Relaxed surfaces of Zr4Si4Ga3 (Cmcm)

Miller indices refer to the conventional cell with roughly a = 3.8 Å, b = 54.0 Å, c = 3.8 Å. A slab's termination, or an adsorbate's site, needn't be the most stable one. Unless it was free, the lattice is the bulk crystal's, which may come from another functional.

A (010) slab with H added as an adsorbate (12 Ga, 1 H, 16 Si and 16 Zr atoms), relaxed in r2SCAN with the first 36 atoms held:
45
Lattice="5.3287 0 0 0.0348 5.3286 0 0 0 39.9396" pbc="T T F"
Ga 3.71 1.624 6.395
Ga 1.043 2.354 6.387
Ga 2.998 4.295 6.387
Ga 0.33 5.027 6.397
Zr 2.004 0.66 8.545
Zr 4.686 3.324 8.546
Si 4.668 0.66 9.264
Si 2.021 3.324 9.266
Si 3.341 1.996 10.805
Si 0.702 4.652 10.805
Zr 0.676 1.987 11.456
Zr 3.367 4.661 11.455
Zr 3.345 1.992 13.576
Zr 0.698 4.656 13.576
Si 0.681 1.992 14.253
Si 3.362 4.656 14.253
Si 2.004 0.66 15.868
Si 4.686 3.324 15.868
Zr 4.669 0.659 16.422
Zr 2.022 3.324 16.423
Ga 0.684 1.991 18.72
Ga 3.348 1.992 18.671
Ga 0.699 4.656 18.671
Ga 3.364 4.656 18.719
Zr 2.008 0.66 20.969
Zr 4.689 3.325 20.968
Si 4.672 0.66 21.522
Si 2.025 3.325 21.522
Si 3.349 1.993 23.138
Si 0.702 4.657 23.138
Zr 0.685 1.993 23.815
Zr 3.367 4.657 23.815
Zr 3.344 1.988 25.935
Zr 0.707 4.661 25.935
Si 0.681 1.997 26.586
Si 3.371 4.652 26.586
Si 1.991 0.678 28.107
Si 4.712 3.301 28.146
Zr 4.627 0.616 28.825
Zr 2.072 3.371 28.829
Ga 1.381 1.263 30.664
Ga 3.82 2.287 30.873
Ga 0.359 4.129 30.857
Ga 3.196 4.813 31.341
H 3.249 4.759 32.902

A (010) slab with H added as an adsorbate (12 Ga, 1 H, 16 Si and 16 Zr atoms), relaxed in r2SCAN with the first 36 atoms held:
45
Lattice="5.3287 0 0 0.0348 5.3286 0 0 0 39.9396" pbc="T T F"
Ga 3.71 1.624 6.395
Ga 1.043 2.354 6.387
Ga 2.998 4.295 6.387
Ga 0.33 5.027 6.397
Zr 2.004 0.66 8.545
Zr 4.686 3.324 8.546
Si 4.668 0.66 9.264
Si 2.021 3.324 9.266
Si 3.341 1.996 10.805
Si 0.702 4.652 10.805
Zr 0.676 1.987 11.456
Zr 3.367 4.661 11.455
Zr 3.345 1.992 13.576
Zr 0.698 4.656 13.576
Si 0.681 1.992 14.253
Si 3.362 4.656 14.253
Si 2.004 0.66 15.868
Si 4.686 3.324 15.868
Zr 4.669 0.659 16.422
Zr 2.022 3.324 16.423
Ga 0.684 1.991 18.72
Ga 3.348 1.992 18.671
Ga 0.699 4.656 18.671
Ga 3.364 4.656 18.719
Zr 2.008 0.66 20.969
Zr 4.689 3.325 20.968
Si 4.672 0.66 21.522
Si 2.025 3.325 21.522
Si 3.349 1.993 23.138
Si 0.702 4.657 23.138
Zr 0.685 1.993 23.815
Zr 3.367 4.657 23.815
Zr 3.344 1.988 25.935
Zr 0.707 4.661 25.935
Si 0.681 1.997 26.586
Si 3.371 4.652 26.586
Si 2.032 0.662 28.163
Si 4.663 3.321 28.162
Zr 4.703 0.666 28.8
Zr 1.982 3.321 28.887
Ga 3.263 1.945 30.965
Ga 3.299 4.682 30.976
Ga 0.539 1.997 31.169
Ga 0.569 4.67 31.161
H 0.596 0.659 32.354

A (010) slab (12 Ga, 16 Si and 16 Zr atoms), relaxed in r2SCAN with the first 36 atoms held:
44
Lattice="5.3287 0 0 0.0348 5.3286 0 0 0 39.9396" pbc="T T F"
Ga 3.71 1.624 6.395
Ga 1.043 2.354 6.387
Ga 2.998 4.295 6.387
Ga 0.33 5.027 6.397
Zr 2.004 0.66 8.545
Zr 4.686 3.324 8.546
Si 4.668 0.66 9.264
Si 2.021 3.324 9.266
Si 3.341 1.996 10.805
Si 0.702 4.652 10.805
Zr 0.676 1.987 11.456
Zr 3.367 4.661 11.455
Zr 3.345 1.992 13.576
Zr 0.698 4.656 13.576
Si 0.681 1.992 14.253
Si 3.362 4.656 14.253
Si 2.004 0.66 15.868
Si 4.686 3.324 15.868
Zr 4.669 0.659 16.422
Zr 2.022 3.324 16.423
Ga 0.684 1.991 18.72
Ga 3.348 1.992 18.671
Ga 0.699 4.656 18.671
Ga 3.364 4.656 18.719
Zr 2.008 0.66 20.969
Zr 4.689 3.325 20.968
Si 4.672 0.66 21.522
Si 2.025 3.325 21.522
Si 3.349 1.993 23.138
Si 0.702 4.657 23.138
Zr 0.685 1.993 23.815
Zr 3.367 4.657 23.815
Zr 3.344 1.988 25.935
Zr 0.707 4.661 25.935
Si 0.681 1.997 26.586
Si 3.371 4.652 26.586
Si 2.001 0.666 28.129
Si 4.687 3.325 28.122
Zr 4.663 0.662 28.851
Zr 2.022 3.331 28.853
Ga 1.072 1.598 30.988
Ga 3.708 2.342 31.016
Ga 0.339 4.292 31.009
Ga 3.034 4.988 31.031
